Relaxed surfaces of AcTa2O6 (P4/mmm)

Miller indices refer to the conventional cell with roughly a = 5.6 Å, c = 4.0 Å. A slab's termination, or an adsorbate's site, needn't be the most stable one. Unless it was free, the lattice is the bulk crystal's, which may come from another functional.

A (110) slab (6 Ac, 36 O and 12 Ta atoms), relaxed in r2SCAN+rVV10:
54
Lattice="4.0111 0 0 0 15.9386 0 0 0 27.7539" pbc="T T F"
O 2.006 14.413 7.894
O 2.006 1.612 7.954
Ac 0 0.039 8.056
O 2.006 7.945 9.606
Ta 2.006 1.995 9.848
O 0 13.91 9.795
Ta 2.006 13.928 9.765
O 0 2.016 9.883
O 0 9.989 9.874
O 2.006 11.88 9.891
O 2.006 -0.001 10.011
O 2.006 4.057 9.959
O 0 5.932 9.999
Ta 2.006 9.842 9.99
Ta 2.006 6.062 10.082
Ac 0 11.97 11.805
O 2.006 13.754 11.782
O 2.006 2.209 11.876
Ac 0 3.961 11.908
O 2.006 5.948 11.947
O 2.006 9.96 11.85
O 2.006 11.948 13.695
O 2.006 3.995 13.815
O 0 13.944 13.773
Ta 2.006 13.946 13.759
O 0 1.992 13.877
Ta 2.006 1.992 13.877
O 0 9.962 13.877
Ta 2.006 9.962 13.877
O 2.006 15.928 13.939
O 0 5.98 13.981
Ta 2.006 5.977 13.995
O 2.006 7.975 14.059
Ac 0 0.024 15.846
O 2.006 13.975 15.807
O 2.006 1.776 15.878
Ac 0 7.954 15.949
O 2.006 9.964 15.904
O 2.006 6.169 15.972
O 2.006 3.985 17.742
Ta 2.006 13.861 17.672
Ta 2.006 10.081 17.764
O 0 13.992 17.755
O 2.006 15.866 17.795
O 0 1.969 17.871
Ta 2.006 1.989 17.906
O 2.006 8.043 17.863
O 0 9.934 17.88
O 0 6.013 17.959
Ta 2.006 5.995 17.989
O 2.006 11.979 18.148
Ac 0 3.945 19.698
O 2.006 2.372 19.8
O 2.006 5.511 19.86

A (110) slab (3 Ac, 18 O and 6 Ta atoms), relaxed in r2SCAN+rVV10 with the first 9 atoms held:
27
Lattice="4.0111 0 0 0 7.9693 0 0 0 25.8739" pbc="T T F"
O 2.006 3.985 11.885
O 0 1.992 11.997
Ta 2.006 1.992 11.997
O 0 5.977 11.997
Ta 2.006 5.977 11.997
O 2.006 0 12.109
Ac 0 0 13.989
O 2.006 1.88 13.989
O 2.006 6.089 13.989
O 2.006 0 7.807
O 0 2.09 7.974
O 0 5.879 7.974
Ta 2.006 1.918 8.096
O 2.006 3.985 8.101
Ta 2.006 6.051 8.096
O 2.006 2.043 9.979
Ac 0 3.985 9.958
O 2.006 5.926 9.979
O 2.006 3.985 15.814
O 2.006 0 15.884
O 0 1.992 15.992
Ta 2.006 2.01 16.007
O 0 5.977 15.992
Ta 2.006 5.959 16.007
Ac 0 3.985 17.799
O 2.006 2.433 17.895
O 2.006 5.536 17.895

A (210) slab (5 Ac, 30 O and 10 Ta atoms), relaxed in r2SCAN+rVV10 with the first 18 atoms held:
45
Lattice="4.0111 0 0 0 12.6006 0 0 0 28.9951" pbc="T T F"
O 2.006 1.926 12.204
O 2.006 8.297 12.346
O 0 3.78 12.94
Ta 2.006 3.78 12.94
Ac 0 10.08 12.94
O 2.006 11.864 13.535
O 2.006 5.635 13.677
O 0 7.56 14.2
Ta 2.006 7.56 14.2
O 2.006 9.486 14.724
O 2.006 3.257 14.866
Ac 0 5.04 15.46
O 0 11.341 15.46
Ta 2.006 11.341 15.46
O 2.006 6.824 16.055
O 2.006 0.595 16.197
O 0 2.52 16.72
Ta 2.006 2.52 16.72
O 2.006 4.042 7.514
O 0 2.037 8.036
Ta 2.006 2.23 8.077
Ta 2.006 5.009 9.199
O 0 4.984 9.251
O 2.006 7.007 9.542
O 2.006 0.975 9.752
Ta 2.006 8.644 10.481
O 0 8.867 10.481
Ac 0 2.547 10.606
O 2.006 4.35 11.041
O 2.006 10.658 11.061
O 0 12.572 11.604
Ta 2.006 12.589 11.573
O 2.006 4.479 17.172
O 2.006 10.791 17.328
O 0 6.247 17.996
Ta 2.006 6.309 18.04
Ac 0 0.207 18.279
O 2.006 8.192 18.408
O 2.006 1.822 18.473
O 0 10.002 19.201
Ta 2.006 10.105 19.228
O 2.006 11.912 19.692
O 2.006 6.089 19.939
Ac 0 7.635 20.355
O 2.006 9.041 20.864

A (001) slab (3 Ac, 18 O and 6 Ta atoms), relaxed in r2SCAN+rVV10 with the first 9 atoms held:
27
Lattice="5.6351 0 0 0 5.6351 0 0 0 25.8278" pbc="T T F"
Ac 0 0 11.911
O 2.818 0 11.911
O 0 2.818 11.911
Ta 2.818 0 13.917
O 1.329 1.329 13.917
O 4.306 1.329 13.917
Ta 0 2.818 13.917
O 1.329 4.306 13.917
O 4.306 4.306 13.917
Ac 0 0 8.001
O 2.818 0 7.958
O 0 2.818 7.958
Ta 2.818 0 9.852
O 1.307 1.307 9.901
O 4.328 1.307 9.901
Ta 0 2.818 9.852
O 1.307 4.328 9.901
O 4.328 4.328 9.901
O 2.818 0 15.945
O 0 2.818 15.945
Ac 0 0 15.988
Ta 2.818 0 17.836
Ta 0 2.818 17.836
O 1.372 1.372 17.966
O 4.263 1.372 17.966
O 1.372 4.263 17.966
O 4.263 4.263 17.966

A (102) slab (6 Ac, 36 O and 12 Ta atoms), relaxed in r2SCAN+rVV10 with the first 20 atoms held:
54
Lattice="5.6351 0 0 0 11.9628 0 0 0 27.1367" pbc="T T F"
O 1.329 9.924 11.679
O 4.306 9.924 11.679
Ac 0 2.69 12.125
O 2.818 2.69 12.125
Ta 2.818 8.671 12.125
O 1.329 7.419 12.57
O 4.306 7.419 12.57
O 0 0.035 13.069
Ta 0 6.017 13.069
O 1.329 4.615 13.568
O 4.306 4.615 13.568
Ta 2.818 3.362 14.014
Ac 0 9.344 14.014
O 2.818 9.344 14.014
O 1.329 2.11 14.46
O 4.306 2.11 14.46
Ta 0 0.708 14.959
O 0 6.689 14.959
O 1.329 11.269 15.458
O 4.306 11.269 15.458
O 1.472 5.106 8
O 1.379 7.918 7.973
O 3.03 1.268 8.431
Ac 5.527 1.059 8.503
Ta 2.419 6.642 8.689
O 4.406 6.079 8.807
O 5.55 10.771 9.332
Ta 0.13 4.82 9.351
O 1.209 3.12 9.741
O 4.285 3.345 9.699
Ac 5.517 8.283 9.957
Ta 2.84 2.064 10.153
O 2.847 7.885 10.241
O 1.378 0.735 10.684
O 4.388 0.868 10.728
O 0.041 5.199 11.243
Ta 0.036 11.335 11.225
Ac 5.611 4.221 15.801
O 2.8 4.01 15.963
Ta 2.799 10.021 15.989
O 1.326 8.745 16.311
O 4.32 8.745 16.263
O 0.059 1.512 16.855
Ta 5.623 7.417 17.011
O 1.331 5.943 17.376
O 4.229 5.999 17.353
Ta 2.814 4.735 17.689
O 2.943 10.631 17.756
Ac 5.479 10.649 17.976
O 4.275 3.459 18.352
O 1.557 3.391 18.533
Ta 0.058 2.245 18.568
O 5.595 8.339 18.601
O 5.568 0.693 19.523
